Relaxed structures: Fm-3m HfN(100) on P63/mmc AuSn(10-11)

3 cells of HfN(100) on 1 of AuSn(10-11), with [001] along [1-210]; the film is strained by −0.6% and −4.0% in the plane and +0.9% along its normal. The learned potential PET-MAD placed the film on the substrate, for up to three pairs of terminations. DFT then relaxed up to 6 Å on each side of the interface, with the rest of the substrate held and the rest of the film rigid, and the same atoms of each slab alone.

The strained slab of Fm-3m HfN(100) alone (18 Hf and 18 N atoms), relaxed in r2SCAN+rVV10:
36
Lattice="4.3343 0 0 -2.1671 6.7296 0 0 0 25.6" pbc="T T F"
N 0.017 0.106 7.04
N 2.184 2.349 7.04
N 0.017 4.593 7.04
Hf 2.184 0.106 7.201
Hf 0.017 2.35 7.201
Hf 2.184 4.593 7.201
N 2.184 0.107 9.314
N 0.017 2.35 9.314
N 2.184 4.593 9.314
Hf 0.017 0.107 9.439
Hf 2.184 2.35 9.439
Hf 0.017 4.593 9.439
Hf 2.184 0.107 11.597
Hf 0.017 2.35 11.597
Hf 2.184 4.593 11.597
N 0.017 0.107 11.726
N 2.184 2.35 11.726
N 0.017 4.593 11.726
Hf 0.017 0.107 13.933
N 2.184 0.107 13.933
N 0.017 2.35 13.933
Hf 2.184 2.35 13.933
Hf 0.017 4.594 13.933
N 2.184 4.594 13.933
N 0.018 0.107 16.212
Hf 2.184 0.107 16.203
Hf 0.017 2.35 16.203
N 2.185 2.35 16.212
N 0.018 4.593 16.212
Hf 2.184 4.593 16.203
Hf 0.02 0.107 18.377
Hf 2.187 2.35 18.377
Hf 0.02 4.594 18.377
N 2.187 0.107 18.607
N 0.02 2.35 18.607
N 2.187 4.594 18.607

The interface (8 Au, 18 Hf, 18 N and 8 Sn atoms), relaxed in r2SCAN+rVV10:
52
Lattice="4.3343 0 0 -2.1671 6.7296 0 0 0 38.4" pbc="T T F"
Au -0.002 5.425 6.751
Sn 2.167 1.193 7.545
Au 0 2.871 7.859
Sn 2.166 4.655 8.195
Au -0.004 0.54 9.448
Sn 0.001 3.048 10.775
Au 2.167 4.888 10.993
Sn 2.166 0.018 11.226
Au 2.167 2.542 12.549
Sn 2.174 5.144 13.821
Au 2.175 0.282 14.228
Sn 0.003 2.111 14.264
Au 0.009 4.597 15.598
Sn 2.178 0.346 17.113
Au 0.015 2.051 17.105
Sn 2.179 3.885 17.216
Hf 0.013 1.931 19.882
Hf 2.18 4.177 20.137
Hf 0.013 6.423 20.103
N 2.18 1.936 20.248
N 0.013 4.176 20.224
N 2.181 6.434 20.217
N 0.014 1.941 22.312
N 0.013 6.42 22.33
N 2.181 4.183 22.356
Hf 2.18 1.934 22.464
Hf 0.014 4.166 22.477
Hf 2.181 6.441 22.475
Hf 0.014 1.938 24.686
Hf 2.181 4.18 24.668
Hf 0.014 6.434 24.665
N 2.182 1.941 24.805
N 0.014 4.183 24.807
N 2.181 6.423 24.805
N 0.014 1.941 27.023
Hf 2.181 1.941 27.023
Hf 0.014 4.184 27.023
N 2.181 4.184 27.023
N 0.014 6.427 27.023
Hf 2.181 6.427 27.023
Hf 0.014 1.94 29.293
N 2.182 1.94 29.302
N 0.015 4.183 29.302
Hf 2.181 4.183 29.293
Hf 0.014 6.426 29.293
N 2.182 6.426 29.302
Hf 2.184 1.941 31.467
Hf 0.017 4.184 31.467
Hf 2.184 6.427 31.467
N 0.017 1.941 31.697
N 2.184 4.184 31.697
N 0.017 6.427 31.697
